Relaxed structures: Pb(001) on Ta2C(0001) (anti-CdI2 structure)

The metal film is strained to fit the substrate, and the learned potential PET-MAD placed it. DFT then relaxed the substrate's upper half and the film's two nearest planes, with the rest of the film rigid.

The strained film alone (44 Pb atoms), relaxed in r2SCAN+rVV10:
44
Lattice="3.1028 10.7485 0 -12.4113 0 0 0 0 28.89" pbc="T T F"
Pb -7.173 0.616 15.695
Pb -2.413 1.551 15.687
Pb -9.996 2.598 15.662
Pb -5.208 3.554 15.706
Pb -0.413 4.578 15.709
Pb -8.008 5.497 15.711
Pb -3.241 6.495 15.691
Pb 1.568 7.492 15.69
Pb -6.079 8.451 15.662
Pb -1.243 9.385 15.69
Pb -8.871 10.44 15.68
Pb -9.586 0.133 17.999
Pb -4.784 1.073 18.001
Pb 0.003 2.101 18.019
Pb -7.593 3.054 17.988
Pb -2.824 4.035 17.976
Pb -10.412 5.021 18.009
Pb -5.645 5.967 18.011
Pb -0.838 6.968 18.044
Pb -8.444 7.958 18.01
Pb -3.671 8.922 18.003
Pb 1.135 9.878 18.01
Pb -7.184 0.623 20.718
Pb -2.389 1.6 20.718
Pb -10.005 2.577 20.718
Pb -5.21 3.554 20.718
Pb -0.415 4.531 20.718
Pb -8.031 5.508 20.718
Pb -3.235 6.486 20.718
Pb 1.56 7.463 20.718
Pb -6.056 8.44 20.718
Pb -1.261 9.417 20.718
Pb -8.877 10.394 20.718
Pb -9.582 0.134 23.195
Pb -4.787 1.111 23.195
Pb 0.008 2.088 23.195
Pb -7.608 3.066 23.195
Pb -2.812 4.043 23.195
Pb -10.428 5.02 23.195
Pb -5.633 5.997 23.195
Pb -0.838 6.974 23.195
Pb -8.454 7.951 23.195
Pb -3.658 8.928 23.195
Pb 1.137 9.905 23.195

The substrate's slab alone (32 C and 64 Ta atoms), relaxed in r2SCAN+rVV10:
96
Lattice="3.1028 10.7485 0 -12.4113 0 0 0 0 28.89" pbc="T T F"
Ta -10.858 0.895 5.5
Ta -7.756 0.895 5.5
Ta -4.653 0.895 5.5
Ta -1.55 0.895 5.5
Ta -9.307 3.582 5.5
Ta -6.204 3.582 5.5
Ta -3.101 3.582 5.5
Ta 0.001 3.582 5.5
Ta -7.756 6.269 5.5
Ta -4.653 6.269 5.5
Ta -1.55 6.269 5.5
Ta 1.553 6.269 5.5
Ta -9.307 8.956 5.5
Ta -6.204 8.956 5.5
Ta -3.101 8.956 5.5
Ta 0.001 8.956 5.5
C -9.308 0 6.71
C -6.205 0 6.71
C -3.102 0 6.71
C 0.001 0 6.71
C -10.859 2.687 6.71
C -7.756 2.687 6.71
C -4.653 2.687 6.71
C -1.551 2.687 6.71
C -9.308 5.374 6.71
C -6.205 5.374 6.71
C -3.102 5.374 6.71
C 0.001 5.374 6.71
C -7.756 8.061 6.71
C -4.653 8.061 6.71
C -1.551 8.061 6.71
C 1.552 8.061 6.71
Ta -9.308 1.791 7.956
Ta -6.206 1.791 7.956
Ta -3.103 1.791 7.956
Ta 0 1.791 7.956
Ta -10.86 4.479 7.956
Ta -7.757 4.479 7.956
Ta -4.654 4.479 7.956
Ta -1.551 4.479 7.956
Ta -9.308 7.166 7.956
Ta -6.206 7.166 7.956
Ta -3.103 7.166 7.956
Ta 0 7.166 7.956
Ta -7.757 9.853 7.956
Ta -4.654 9.853 7.956
Ta -1.551 9.853 7.956
Ta 1.551 9.853 7.956
Ta -10.857 0.903 10.429
Ta -7.754 0.903 10.429
Ta -4.652 0.903 10.429
Ta -1.549 0.903 10.429
Ta -9.306 3.59 10.429
Ta -6.203 3.59 10.429
Ta -3.1 3.59 10.429
Ta 0.003 3.59 10.429
Ta -7.754 6.277 10.429
Ta -4.652 6.277 10.429
Ta -1.549 6.277 10.429
Ta 1.554 6.277 10.429
Ta -9.306 8.965 10.429
Ta -6.203 8.965 10.429
Ta -3.1 8.965 10.429
Ta 0.003 8.965 10.429
C -9.306 0.006 11.672
C -6.203 0.006 11.672
C -3.101 0.006 11.672
C 0.002 0.006 11.672
C -10.858 2.693 11.672
C -7.755 2.693 11.672
C -4.652 2.693 11.672
C -1.549 2.693 11.672
C -9.306 5.38 11.672
C -6.203 5.38 11.672
C -3.101 5.38 11.672
C 0.002 5.38 11.672
C -7.755 8.067 11.672
C -4.652 8.067 11.672
C -1.549 8.067 11.672
C 1.554 8.067 11.672
Ta -9.307 1.796 12.883
Ta -6.204 1.796 12.883
Ta -3.101 1.796 12.883
Ta 0.002 1.796 12.883
Ta -10.858 4.483 12.883
Ta -7.755 4.483 12.883
Ta -4.652 4.483 12.883
Ta -1.55 4.483 12.883
Ta -9.307 7.17 12.883
Ta -6.204 7.17 12.883
Ta -3.101 7.17 12.883
Ta 0.002 7.17 12.883
Ta -7.755 9.857 12.883
Ta -4.652 9.857 12.883
Ta -1.55 9.857 12.883
Ta 1.553 9.857 12.883

The strained film alone (44 Pb atoms), relaxed in r2SCAN+rVV10:
44
Lattice="3.1028 10.7485 0 -12.4113 0 0 0 0 28.89" pbc="T T F"
Pb -7.719 0.493 15.024
Pb -2.924 1.47 15.024
Pb -10.54 2.447 15.024
Pb -5.745 3.424 15.024
Pb -0.95 4.401 15.024
Pb -8.566 5.378 15.024
Pb -3.77 6.355 15.024
Pb 1.025 7.332 15.024
Pb -6.591 8.31 15.024
Pb -1.796 9.287 15.024
Pb -9.412 10.264 15.024
Pb -10.117 0.005 17.356
Pb -5.322 0.982 17.356
Pb -0.527 1.959 17.356
Pb -8.143 2.936 17.356
Pb -3.347 3.913 17.356
Pb -10.963 4.89 17.356
Pb -6.168 5.867 17.356
Pb -1.373 6.845 17.356
Pb -8.989 7.822 17.356
Pb -4.193 8.799 17.356
Pb 0.602 9.776 17.356
Pb -7.719 0.495 20.061
Pb -2.923 1.472 20.061
Pb -10.539 2.449 20.061
Pb -5.744 3.426 20.061
Pb -0.949 4.404 20.061
Pb -8.565 5.381 20.061
Pb -3.77 6.358 20.061
Pb 1.026 7.335 20.061
Pb -6.59 8.312 20.061
Pb -1.795 9.289 20.061
Pb -9.411 10.266 20.061
Pb -10.116 0.006 22.538
Pb -5.321 0.984 22.538
Pb -0.526 1.961 22.538
Pb -8.142 2.938 22.538
Pb -3.347 3.915 22.538
Pb -10.963 4.892 22.538
Pb -6.167 5.869 22.538
Pb -1.372 6.846 22.538
Pb -8.988 7.824 22.538
Pb -4.193 8.801 22.538
Pb 0.602 9.778 22.538
